Relaxed structures: Y2NiAl4Si2

Films of Y2NiAl4Si2 were cut with (001) or (101) faces. Each has the bulk's composition, and bare surfaces. Indices refer to the conventional cell of the ordered crystal (I4/mmm). The in-plane lattice was held at the bulk's, and all atoms relaxed.

The (001) surface of Y2NiAl4Si2 (I4/mmm), 9.5 Å film, relaxed in r2SCAN:
9
Lattice="4.0999 0 0 0 4.0999 0 0 0 20.159" pbc="T T F"
Y 2.05 2.05 6.615
Si 0 0 6.94
Al 2.05 0 8.783
Al 0 2.05 8.783
Ni 2.05 2.05 10.079
Al 2.05 0 11.376
Al 0 2.05 11.376
Si 0 0 13.219
Y 2.05 2.05 13.544

The (001) surface of Y2NiAl4Si2 (I4/mmm), 9.5 Å film, relaxed in PBEsol:
9
Lattice="4.0749 0 0 0 4.0749 0 0 0 20.159" pbc="T T F"
Y 2.037 2.037 6.628
Si 0 0 6.926
Al 2.037 0 8.779
Al 0 2.037 8.779
Ni 2.037 2.037 10.079
Al 2.037 0 11.38
Al 0 2.037 11.38
Si 0 0 13.233
Y 2.037 2.037 13.531

The (101) surface of Y2NiAl4Si2 (I4/mmm), 8.0 Å film, relaxed in r2SCAN:
18
Lattice="4.0999 0 0 -2.05 9.8124 0 0 0 20.4238" pbc="T T F"
Al 0 0.913 6.607
Si 2.05 2.448 6.811
Y 2.05 5.494 7.437
Al 0 7.736 7.676
Ni 2.05 8.984 8.233
Al 2.05 0.434 8.487
Y 0 2.673 9.057
Si 0 5.566 9.518
Al 2.05 7.27 9.889
Al 2.05 9.79 10.535
Si 2.05 1.681 10.906
Y 2.05 4.574 11.367
Al 0 6.814 11.937
Ni 2.05 8.075 12.19
Al 0 9.324 12.748
Y 0 1.754 12.987
Si 0 4.799 13.612
Al 2.05 6.335 13.817

The (101) surface of Y2NiAl4Si2 (I4/mmm), 8.0 Å film, relaxed in PBEsol:
18
Lattice="4.0749 0 0 -2.0375 9.7593 0 0 0 20.4238" pbc="T T F"
Al 0 0.907 6.605
Si 2.037 2.454 6.841
Y 2.037 5.421 7.478
Al 0 7.672 7.69
Ni 2.037 8.929 8.234
Al 2.037 0.438 8.506
Y 0 2.664 9.065
Si 0 5.52 9.524
Al 2.037 7.221 9.891
Al 2.037 9.747 10.533
Si 2.037 1.688 10.899
Y 2.037 4.544 11.359
Al 0 6.77 11.918
Ni 2.037 8.038 12.19
Al 0 9.295 12.734
Y 0 1.787 12.945
Si 0 4.754 13.583
Al 2.037 6.301 13.818
